Relaxed surfaces of PbBi2TeSi3O12 (P213)

Miller indices refer to the conventional cell with roughly a = 10.3 Å. A slab's termination, or an adsorbate's site, needn't be the most stable one. Unless it was free, the lattice is the bulk crystal's, which may come from another functional.

A (100) slab (8 Bi, 48 O, 4 Pb, 12 Si and 4 Te atoms), relaxed in r2SCAN with the first 32 atoms held:
76
Lattice="10.2849 0 0 0 10.2849 0 0 0 24.4545" pbc="T T F"
O 3.97 7.245 10.253
O 6.708 7.975 10.299
Pb 4.39 9.533 10.408
Te 6.149 6.149 10.662
O 1.954 5.589 10.81
O 2.103 9.688 10.828
Si 5.131 2.716 10.948
O 8.308 9.916 10.931
O 7.975 5.786 11.221
Bi 1.663 3.479 11.319
Bi 8.54 1.745 11.401
O 0.368 1.275 11.633
O 9.839 3.989 11.61
O 5.739 3.97 11.759
O 4.499 1.565 11.966
Si 1.292 0.011 12.082
Si 8.993 5.154 12.372
O 5.786 6.708 12.488
O 4.546 9.113 12.696
O 9.916 6.418 12.821
O 0.446 9.131 12.845
Bi 1.745 6.888 13.053
Bi 8.622 8.622 13.135
O 2.31 0.643 13.233
O 1.977 4.774 13.523
Si 5.154 7.859 13.507
O 8.331 0.446 13.645
O 8.182 4.546 13.626
Te 4.136 1.006 13.792
Pb 5.895 4.39 14.046
O 6.315 2.103 14.202
O 3.577 2.832 14.155
Bi 2.81 1.102 6.83
O 9.616 3.501 7.331
O 2.978 3.121 7.383
O 2.353 9.378 7.834
O 0.866 1.221 7.942
O 4.53 0.834 7.966
Bi 6.483 1.653 8.007
O 5.528 3.808 8.121
Si 10.221 2.466 8.418
Si 3.963 3.857 8.41
Pb 9.842 5.325 8.579
O 3.33 5.373 8.55
O 7.014 9.889 8.561
O 9.124 8.208 9.001
Te 0.921 9.202 9.005
O 1.494 7.327 9.071
O 8.98 1.897 9.315
O 0.846 3.52 9.339
Si 7.859 9.035 9.602
Si 2.744 6.395 9.653
O 3.86 3.189 9.997
O 6.275 1.909 10.147
O 4.01 7.052 14.308
O 6.425 8.331 14.458
Si 7.541 1.252 14.802
Si 2.426 3.892 14.853
O 1.304 7.04 15.139
O 9.439 8.662 15.115
O 8.791 2.185 15.384
Te 9.364 4.059 15.45
O 1.16 3.065 15.453
Pb 0.443 0.183 15.875
O 6.955 0.23 15.904
O 3.271 4.746 15.893
Si 0.064 7.609 16.036
Si 6.322 8.999 16.045
O 4.757 8.95 16.333
Bi 3.802 6.795 16.448
O 5.755 5.977 16.489
O 9.419 6.363 16.513
O 7.932 4.235 16.621
O 7.307 8.263 17.071
O 0.669 8.644 17.123
Bi 7.475 6.244 17.625

A (100) slab (8 Bi, 48 O, 4 Pb, 12 Si and 4 Te atoms), relaxed in r2SCAN with the first 34 atoms held:
76
Lattice="10.2849 0 0 0 10.2849 0 0 0 27.0528" pbc="T T F"
O 0.597 1.172 11.424
O 5.511 3.867 11.549
O 4.696 1.154 11.573
Bi 3.397 3.397 11.781
Bi 6.805 1.663 11.863
O 2.832 9.642 11.961
Si 10.274 2.426 12.235
O 3.165 5.511 12.251
O 7.245 5.739 12.354
O 7.096 9.839 12.372
Te 1.006 9.279 12.52
Pb 9.533 5.895 12.774
O 1.565 7.453 12.883
O 9.113 8.182 12.93
O 1.154 3.189 13.08
O 9.01 1.977 13.158
Si 2.716 6.434 13.515
Si 7.859 8.993 13.538
O 3.867 3.165 13.895
O 6.296 1.954 13.973
O 3.97 7.245 14.123
O 6.708 7.975 14.17
Pb 4.39 9.533 14.279
Te 6.149 6.149 14.533
O 1.954 5.589 14.68
O 2.103 9.688 14.698
Si 5.131 2.716 14.818
O 8.308 9.916 14.801
O 7.975 5.786 15.092
Bi 1.663 3.479 15.189
Bi 8.54 1.745 15.272
O 0.368 1.275 15.504
O 9.839 3.989 15.48
O 5.739 3.97 15.629
O 7.95 0.236 7.609
O 9.923 2.029 8.555
Si 8.462 1.324 8.71
O 9.562 8.015 8.654
Pb 1.058 0.316 9.034
Bi 7.685 8.901 9.004
O 7.619 2.693 9.056
O 1.836 7.046 9.078
Te 8.998 4.098 9.416
Si 0.365 7.347 9.689
O 2.889 1.166 9.817
O 7.448 5.039 9.905
O 8.356 0.341 10.048
O 4.465 9.235 9.961
O 9.998 6.069 10.443
O 5.346 6.309 10.38
Bi 3.51 7.35 10.554
Si 3.739 0.172 10.736
O 0.63 8.661 10.724
Si 6.327 5.246 11.106
O 9.493 3.481 11.162
O 4.351 1.662 15.891
Si 1.185 10.182 15.946
Si 8.882 4.97 16.317
O 5.773 6.767 16.328
Bi 8.652 8.077 16.499
O 4.855 9.359 16.61
O 0.204 9.118 16.673
O 3.214 4.802 17.004
O 2.306 0.103 17.147
O 9.607 6.192 17.092
O 8.032 3.976 17.236
Si 5.507 8.08 17.364
Te 3.856 1.045 17.637
O 2.476 2.449 17.997
Pb 6.201 4.827 18.019
Bi 2.542 6.527 18.048
O 6.979 8.381 17.974
Si 3.319 3.818 18.342
O 4.42 7.412 18.398
O 4.78 3.114 18.498
O 2.808 4.906 19.444

A (110) slab (16 Bi, 96 O, 8 Pb, 24 Si and 8 Te atoms), relaxed in r2SCAN with the first 98 atoms held:
152
Lattice="10.2849 0 0 0 14.5451 0 0 0 31.8277" pbc="T T F"
Pb 0.752 0 11.523
O 6.315 1.909 11.524
O 1.954 6.772 11.591
O 1.565 9.361 11.638
O 7.12 13.904 11.622
O 3.04 14.138 11.71
Te 6.149 7.273 11.882
O 3.577 2.457 12.007
O 7.975 6.621 12.021
O 9.113 9.844 12.187
Si 3.851 12.822 12.167
Si 8.993 5.36 12.388
O 3.97 8.337 12.368
O 8.72 1.179 12.548
O 2.832 11.561 12.534
Te 1.006 10.909 12.673
O 8.182 4.043 12.845
O 1.977 4.277 12.934
O 6.708 8.82 12.917
O 1.172 1.728 13.031
Pb 5.895 3.636 13.032
O 7.096 11.409 12.964
Si 2.426 2.731 13.174
Si 7.859 9.987 13.19
O 0.597 13.224 13.438
O 4.696 13.106 13.53
O 9.916 5.936 13.599
O 5.786 6.377 13.569
Te 9.279 2.213 14.096
Bi 1.745 6.104 14.096
Pb 4.39 9.845 14.096
Bi 6.805 13.261 14.096
O 2.103 9.658 14.503
O 3.189 2.505 14.596
O 7.453 2.075 14.748
O 8.308 9.747 14.737
Si 10.274 13.538 14.898
O 9.642 0.527 14.992
Si 5.154 6.471 15.103
O 3.989 5.333 15.162
O 9.01 12.567 15.233
Bi 3.397 0 15.264
O 5.511 0.497 15.432
Bi 8.622 7.273 15.38
O 4.546 7.93 15.416
O 0.446 7.838 15.535
O 1.275 4.774 15.754
Si 1.292 9.201 15.819
O 6.296 11.975 15.793
Si 6.434 1.707 16.009
O 1.154 13.479 16.035
O 6.418 6.135 16.073
O 5.589 3.071 16.293
O 9.688 2.978 16.411
Bi 3.479 3.636 16.448
O 0.368 10.412 16.395
Bi 8.54 10.909 16.564
O 3.867 12.886 16.594
Si 0.011 4.438 16.725
O 9.131 5.575 16.666
O 4.499 10.382 16.836
Si 5.131 11.916 16.93
O 3.165 1.162 17.091
O 2.31 8.834 17.08
O 8.331 8.404 17.232
O 7.245 1.251 17.325
Pb 9.533 1.064 17.732
Bi 6.888 4.804 17.732
Te 4.136 8.696 17.732
Bi 1.663 12.193 17.732
O 4.774 4.973 18.229
O 0.643 4.532 18.259
O 9.839 12.348 18.298
O 5.739 12.23 18.39
Si 2.716 0.921 18.637
Si 7.568 8.178 18.653
Pb 0.752 7.273 18.796
O 6.315 9.181 18.797
O 1.565 2.088 18.911
O 7.12 6.632 18.894
O 1.954 14.045 18.864
O 3.04 6.866 18.983
Te 6.149 0 19.155
O 3.577 9.73 19.28
O 7.975 13.893 19.294
Si 3.851 5.549 19.439
O 9.113 2.572 19.46
O 3.97 1.065 19.641
Si 8.993 12.632 19.661
O 2.832 4.288 19.807
O 8.72 8.451 19.82
Te 1.006 3.636 19.945
O 8.182 11.316 20.118
O 6.708 1.548 20.189
O 7.096 4.137 20.237
O 1.977 11.55 20.206
O 1.172 9 20.303
Pb 5.895 10.909 20.304
O 0.504 1.232 7.977
O 3.156 1.859 8.229
Bi 3.863 7.192 8.24
Bi 9.246 14.418 8.271
O 1.134 3.787 8.515
Si 1.592 2.249 8.558
O 0.537 12.941 8.617
O 5.597 6.085 8.789
O 9.953 10.28 9.13
O 3.284 5.564 9.376
Si 10.108 11.821 9.554
O 4.743 3.422 9.662
O 8.643 12.586 9.656
Si 4.82 5.018 9.796
O 3.256 8.378 9.814
O 8.401 0.971 9.925
Te 3.868 1.719 10.169
O 1.878 1.999 10.24
Pb 9.853 8.535 10.428
Bi 1.454 4.602 10.572
Bi 6.832 11.973 10.778
O 9.766 5.148 10.985
O 0.582 11.847 11.039
O 4.776 12.268 10.963
Si 7.584 0.94 11.329
O 5.338 5.356 11.296
Si 2.732 8.161 11.366
Si 7.875 2.748 20.462
O 0.196 5.553 20.531
Si 2.441 9.968 20.499
O 4.624 5.761 20.843
O 5.725 13.607 20.788
O 9.919 13.186 20.865
Bi 1.689 13.481 21.05
Bi 6.597 6.307 21.256
Pb 4.711 2.374 21.399
O 7.02 8.909 21.588
Te 9.011 9.19 21.658
O 3.259 9.937 21.903
O 8.398 2.531 22.014
Si 9.963 5.891 22.031
O 9.886 7.487 22.166
O 3.5 12.868 22.172
Si 4.966 13.633 22.273
O 8.426 5.345 22.452
O 4.81 0.628 22.697
O 0.454 4.824 23.039
O 5.679 12.512 23.21
O 6.276 7.122 23.313
Si 6.734 8.66 23.27
Bi 9.005 3.716 23.588
O 8.298 9.049 23.599
Bi 4.103 11.036 23.557
O 5.647 9.676 23.851

A (111) slab (16 Bi, 96 O, 8 Pb, 24 Si and 8 Te atoms), relaxed in r2SCAN with the first 54 atoms held:
152
Lattice="14.5451 0 0 7.2726 12.5964 0 0 0 26.078" pbc="T T F"
O 13.48 6.339 10.877
O 16.861 8.505 10.877
O 13.294 10.349 10.877
Bi 15.713 3.524 11.003
Bi 9.741 9.823 11.003
Bi 18.181 11.846 11.003
O 13.98 1.633 11.427
O 20.686 11.29 11.427
O 8.97 12.27 11.427
O 4.294 0.275 11.541
O 12.16 3.581 11.541
O 5.364 8.74 11.541
Te 14.545 8.398 11.738
Si 2.834 0.591 12.148
O 11.405 1.073 12.085
O 2.499 2.183 12.085
Si 12.616 2.159 12.148
O 7.914 9.341 12.085
Si 6.367 9.846 12.148
O 8.338 1.922 12.244
O 4.768 4.414 12.244
O 8.711 6.26 12.244
Pb 11.973 5.684 12.53
Pb 18.181 7.527 12.53
Pb 13.481 11.982 12.53
Bi 7.273 4.199 12.91
O 15.441 7.127 12.905
O 12.997 8.257 12.905
O 15.197 9.809 12.905
O 16.484 4.741 13.168
O 10.409 8.547 13.168
O 16.743 11.905 13.168
O 13.887 5.048 13.698
O 17.775 9.502 13.698
O 11.974 10.642 13.698
O 2.74 0.221 13.765
O 12.983 2.263 13.765
Si 15.347 5.726 13.793
Si 11.83 9.039 13.793
O 6.094 10.113 13.765
Si 16.458 10.428 13.793
Bi 9.624 1.358 13.924
Bi 3.636 3.583 13.924
Bi 8.557 7.656 13.924
Pb 0 0 14.267
O 6.11 2.955 14.268
O 8.931 3.815 14.268
O 6.776 5.827 14.268
O 5.184 0.597 14.83
O 11.436 4.191 14.83
O 5.198 7.808 14.83
O 7.773 0.942 15.016
O 4.202 5.394 15.016
O 9.843 6.261 15.016
Bi 16.696 6.103 7.536
Bi 11.483 7.682 7.536
Bi 15.457 11.408 7.536
O 9.772 0.357 7.568
O 2.695 3.955 7.568
O 9.35 8.285 7.568
O 6.659 0.455 7.732
O 10.822 5.54 7.732
O 4.337 6.602 7.732
O 3.86 1.637 8.238
O 11.197 2.524 8.238
O 6.761 8.435 8.238
Pb 7.273 4.199 8.281
O 13.405 6.974 8.271
O 16.348 8.122 8.271
O 13.882 10.097 8.271
Si 10.694 1.046 8.654
Si 2.831 2.813 8.654
Si 8.293 8.738 8.654
O 12.97 4.469 9.093
O 18.735 8.998 9.093
O 11.93 11.726 9.093
Te 5.485 0.848 9.152
Te 11.068 4.326 9.152
O 15.405 5.431 9.249
Te 5.264 7.422 9.152
O 11.546 9.136 9.249
O 16.684 10.626 9.249
O 11.937 0.158 9.322
O 1.441 2.18 9.322
O 8.44 10.258 9.322
Si 13.821 5.882 9.354
Si 17.086 9.029 9.354
Si 12.728 10.283 9.354
O 7.875 2.719 9.749
O 5.69 4.417 9.749
O 8.253 5.46 9.749
Bi 0 0 10.041
O 9.753 0.972 10.114
O 3.238 3.664 10.114
O 8.827 7.96 10.114
O 7.253 0.227 10.498
O 3.843 6.201 10.498
O 10.722 6.168 10.498
Si 8.256 1.487 10.634
Si 4.432 4.703 10.634
Si 9.13 6.406 10.634
Te 13.154 3.408 15.238
Te 19.561 9.688 15.238
Te 10.92 12.097 15.238
Si 6.341 1.702 15.281
Si 9.901 4.641 15.281
Si 5.576 6.254 15.281
O 15.672 6.122 15.362
O 12.011 8.559 15.362
O 15.952 10.512 15.362
O 15.032 1.957 15.488
O 8.723 11.196 15.488
O 19.88 12.04 15.488
Bi 14.545 8.398 15.83
O 2.913 0.977 16.295
O 12.242 2.034 16.295
O 6.663 9.585 16.295
O 10.36 0.318 16.612
Si 11.988 0.432 16.614
Si 1.653 1.999 16.614
O 2.368 3.466 16.612
O 9.09 8.813 16.612
Si 8.177 10.166 16.614
O 6.171 1.996 16.844
O 9.731 4.346 16.844
O 5.916 6.254 16.844
Bi 17.02 5.557 16.926
Bi 10.847 7.675 16.926
Bi 15.768 11.961 16.926
O 13.414 7.116 17.215
O 16.221 8.059 17.215
O 14 10.018 17.215
Si 13.689 5.737 17.965
Si 17.278 8.987 17.965
Si 12.669 10.469 17.965
O 12.68 0.125 18.059
O 1.041 1.553 18.059
O 15.168 5.252 18.125
O 11.51 9.431 18.125
O 16.958 10.51 18.125
O 8.097 10.918 18.059
Pb 4.808 1.661 18.519
Pb 10.702 3.333 18.519
O 12.412 5.021 18.473
Pb 6.308 7.602 18.519
O 18.536 8.238 18.473
O 12.687 11.933 18.473
Te 7.273 4.199 18.722
Bi 0 0 18.963
O 6.291 2.879 19.635
O 8.906 4.009 19.635
O 6.621 5.709 19.635
